Relaxed surfaces of Pt7ZnGe2 (I4/mmm)

Miller indices refer to the conventional cell with roughly a = 4.0 Å, c = 20.1 Å. A slab's termination, or an adsorbate's site, needn't be the most stable one. Unless it was free, the lattice is the bulk crystal's, which may come from another functional.

A (001) slab (4 Ge, 14 Pt and 2 Zn atoms), relaxed in r2SCAN with the first 11 atoms held:
20
Lattice="5.6461 0 0 0 5.6461 0 0 0 24.1787" pbc="T T F"
Ge 0 0 6.077
Pt 1.446 1.447 7.422
Pt 4.2 1.447 7.422
Pt 1.446 4.199 7.422
Pt 4.2 4.199 7.422
Ge 2.823 0 8.948
Ge 0 2.823 8.948
Pt 1.412 1.412 10.453
Pt 4.235 1.412 10.453
Pt 1.412 4.235 10.453
Pt 4.235 4.235 10.453
Zn 0 0 12.366
Pt 2.823 0 12.355
Pt 0 2.823 12.419
Zn 2.823 2.823 12.369
Pt 1.475 1.345 14.277
Pt 4.171 1.345 14.277
Pt 1.475 4.301 14.277
Pt 4.171 4.301 14.277
Ge 0 2.823 15.499

A (001) slab (4 Ge, 14 Pt and 2 Zn atoms), relaxed in r2SCAN with the first 9 atoms held:
20
Lattice="5.6461 0 0 0 5.6461 0 0 0 24.1787" pbc="T T F"
Ge 0 2.823 6.167
Pt 1.47 1.351 7.398
Pt 4.176 1.351 7.398
Pt 1.47 4.295 7.398
Pt 4.176 4.295 7.398
Zn 0 0 9.295
Pt 2.823 0 9.295
Pt 0 2.823 9.295
Zn 2.823 2.823 9.295
Pt 1.403 1.417 11.207
Pt 4.243 1.417 11.207
Pt 1.403 4.229 11.207
Pt 4.243 4.229 11.207
Ge 2.823 0 12.787
Ge 0 2.823 12.805
Pt 1.449 1.446 14.295
Pt 4.197 1.446 14.295
Pt 1.449 4.2 14.295
Pt 4.197 4.2 14.295
Ge 0 0 15.647

A (001) slab with H added as an adsorbate (8 Ge, 1 H, 28 Pt and 4 Zn atoms), relaxed in r2SCAN with the first 22 atoms held:
41
Lattice="5.6461 5.6461 0 -5.6461 5.6461 0 0 0 24.1787" pbc="T T F"
Ge 0 0 6.077
Ge 0 5.646 6.077
Pt -1.446 1.447 7.422
Pt 1.446 1.447 7.422
Pt -4.2 4.199 7.422
Pt -1.446 4.199 7.422
Pt 1.446 4.199 7.422
Pt 4.2 4.199 7.422
Pt -1.446 7.093 7.422
Pt 1.446 7.093 7.422
Ge 0 2.823 8.948
Ge -2.823 5.646 8.948
Ge 2.823 5.646 8.948
Ge 0 8.469 8.948
Pt -1.412 1.412 10.453
Pt 1.412 1.412 10.453
Pt -4.235 4.235 10.453
Pt -1.412 4.235 10.453
Pt 1.412 4.235 10.453
Pt 4.235 4.235 10.453
Pt -1.412 7.058 10.453
Pt 1.412 7.058 10.453
Zn -5.628 5.646 12.35
Zn -2.813 2.827 12.36
Pt 0.021 2.827 12.419
Pt -2.807 5.646 12.356
Zn 0.01 5.646 12.388
Pt 2.793 5.646 12.358
Zn -2.813 8.464 12.36
Pt 0.021 8.465 12.419
Pt 4.202 4.301 14.239
Pt 4.202 6.99 14.239
Pt -4.157 4.29 14.262
Pt -1.458 4.295 14.282
Pt 1.5 4.258 14.338
Pt -4.157 7.001 14.263
Pt -1.458 6.996 14.282
Pt 1.501 7.033 14.338
H 1.851 5.645 15.318
Ge -0.012 2.796 15.531
Ge -0.012 8.496 15.531

A (001) slab with H added as an adsorbate (8 Ge, 1 H, 28 Pt and 4 Zn atoms), relaxed in r2SCAN with the first 18 atoms held:
41
Lattice="5.6461 5.6461 0 -5.6461 5.6461 0 0 0 24.1787" pbc="T T F"
Ge 0 2.823 6.167
Ge 0 8.469 6.167
Pt -4.176 4.295 7.398
Pt -1.47 4.295 7.398
Pt 1.47 4.295 7.398
Pt 4.176 4.295 7.398
Pt -4.176 6.997 7.398
Pt -1.47 6.997 7.398
Pt 1.47 6.997 7.398
Pt 4.176 6.997 7.398
Zn 0 0 9.295
Zn -2.823 2.823 9.295
Pt 0 2.823 9.295
Zn 2.823 2.823 9.295
Pt -2.823 5.646 9.295
Zn 0 5.646 9.295
Pt 2.823 5.646 9.295
Pt 0 8.469 9.295
Pt -1.397 1.42 11.207
Pt 1.401 1.419 11.231
Pt -1.397 4.226 11.207
Pt 1.401 4.227 11.231
Pt -1.407 7.066 11.205
Pt 1.406 7.068 11.193
Pt -1.407 9.872 11.205
Pt 1.406 9.871 11.193
Ge 0.014 2.823 12.825
Ge -2.815 5.643 12.767
Ge 2.831 5.65 12.767
Ge 0.003 8.469 12.787
Pt -4.211 4.218 14.267
Pt -1.448 4.211 14.29
Pt 4.204 4.205 14.287
Pt -1.443 7.088 14.286
Pt 1.435 7.075 14.267
Pt 4.198 7.081 14.29
Pt 1.464 4.225 14.368
Pt -4.182 7.067 14.368
H 1.884 2.823 15.302
Ge -0.025 5.682 15.677
Ge -0.025 11.257 15.677

A (001) slab with H added as an adsorbate (8 Ge, 1 H, 28 Pt and 4 Zn atoms), relaxed in r2SCAN with the first 22 atoms held:
41
Lattice="5.6461 5.6461 0 -5.6461 5.6461 0 0 0 24.1787" pbc="T T F"
Ge 0 0 6.077
Ge 0 5.646 6.077
Pt -1.446 1.447 7.422
Pt 1.446 1.447 7.422
Pt -4.2 4.199 7.422
Pt -1.446 4.199 7.422
Pt 1.446 4.199 7.422
Pt 4.2 4.199 7.422
Pt -1.446 7.093 7.422
Pt 1.446 7.093 7.422
Ge 0 2.823 8.948
Ge -2.823 5.646 8.948
Ge 2.823 5.646 8.948
Ge 0 8.469 8.948
Pt -1.412 1.412 10.453
Pt 1.412 1.412 10.453
Pt -4.235 4.235 10.453
Pt -1.412 4.235 10.453
Pt 1.412 4.235 10.453
Pt 4.235 4.235 10.453
Pt -1.412 7.058 10.453
Pt 1.412 7.058 10.453
Pt -0.001 2.823 12.395
Pt -2.823 5.645 12.364
Pt 2.823 5.647 12.364
Zn 0 5.654 12.372
Zn -2.815 8.47 12.372
Pt 0.001 8.469 12.419
Zn 2.816 8.469 12.371
Zn 0 11.285 12.372
Pt -4.167 4.32 14.277
Pt -1.444 4.252 14.261
Pt 1.426 4.271 14.259
Pt 4.148 4.302 14.274
Pt -4.201 7.041 14.259
Pt -1.479 6.972 14.274
Pt 1.498 6.991 14.277
Pt 4.221 7.022 14.261
Ge -0.001 8.47 15.467
Ge 0.002 2.824 15.634
H 0.001 2.824 17.171

A (001) slab with O2H added as an adsorbate (8 Ge, 1 H, 2 O, 28 Pt and 4 Zn atoms), relaxed in r2SCAN with the first 22 atoms held:
43
Lattice="5.6461 5.6461 0 -5.6461 5.6461 0 0 0 24.1787" pbc="T T F"
Ge 0 0 6.077
Ge 0 5.646 6.077
Pt -1.446 1.447 7.422
Pt 1.446 1.447 7.422
Pt -4.2 4.199 7.422
Pt -1.446 4.199 7.422
Pt 1.446 4.199 7.422
Pt 4.2 4.199 7.422
Pt -1.446 7.093 7.422
Pt 1.446 7.093 7.422
Ge 0 2.823 8.948
Ge -2.823 5.646 8.948
Ge 2.823 5.646 8.948
Ge 0 8.469 8.948
Pt -1.412 1.412 10.453
Pt 1.412 1.412 10.453
Pt -4.235 4.235 10.453
Pt -1.412 4.235 10.453
Pt 1.412 4.235 10.453
Pt 4.235 4.235 10.453
Pt -1.412 7.058 10.453
Pt 1.412 7.058 10.453
Pt -0.002 2.823 12.397
Pt -2.821 5.646 12.361
Zn 0 5.652 12.368
Pt 2.826 5.65 12.364
Zn -2.812 8.47 12.361
Pt 0 8.469 12.413
Zn 2.811 8.469 12.364
Zn -0.002 11.287 12.369
Pt -4.171 4.307 14.267
Pt -1.454 4.264 14.259
Pt 1.45 4.266 14.255
Pt 4.168 4.307 14.27
Pt -4.196 7.026 14.254
Pt -1.477 6.986 14.267
Pt 1.475 6.984 14.274
Pt 4.192 7.029 14.267
Ge -0.002 8.471 15.488
Ge 0.007 2.822 15.596
O -0.039 2.856 17.405
O 1.343 3.032 17.836
H 1.307 3.944 18.156

A (001) slab with O2H added as an adsorbate (8 Ge, 1 H, 2 O, 28 Pt and 4 Zn atoms), relaxed in r2SCAN with the first 18 atoms held:
43
Lattice="5.6461 5.6461 0 -5.6461 5.6461 0 0 0 24.1787" pbc="T T F"
Ge 0 2.823 6.167
Ge 0 8.469 6.167
Pt -4.176 4.295 7.398
Pt -1.47 4.295 7.398
Pt 1.47 4.295 7.398
Pt 4.176 4.295 7.398
Pt -4.176 6.997 7.398
Pt -1.47 6.997 7.398
Pt 1.47 6.997 7.398
Pt 4.176 6.997 7.398
Zn 0 0 9.295
Zn -2.823 2.823 9.295
Pt 0 2.823 9.295
Zn 2.823 2.823 9.295
Pt -2.823 5.646 9.295
Zn 0 5.646 9.295
Pt 2.823 5.646 9.295
Pt 0 8.469 9.295
Pt -1.406 1.418 11.187
Pt 1.405 1.418 11.186
Pt -1.399 4.231 11.225
Pt 1.399 4.232 11.226
Pt -1.399 7.061 11.226
Pt 1.398 7.06 11.226
Pt -1.405 9.875 11.186
Pt 1.406 9.874 11.19
Ge -0.001 2.764 12.813
Ge -2.881 5.646 12.79
Ge 2.881 5.647 12.791
Ge -0.001 8.527 12.814
Pt -1.44 4.213 14.251
Pt 1.435 4.215 14.251
Pt -1.438 7.077 14.251
Pt 1.437 7.078 14.255
Pt -4.165 4.168 14.371
Pt 4.16 4.167 14.364
Pt -4.161 7.127 14.362
Pt 4.159 7.123 14.37
Ge 0.002 0.003 15.586
Ge -0.004 5.643 15.652
O 0 11.253 17.398
O -0.528 1.246 17.832
H 4.245 6.622 18.15
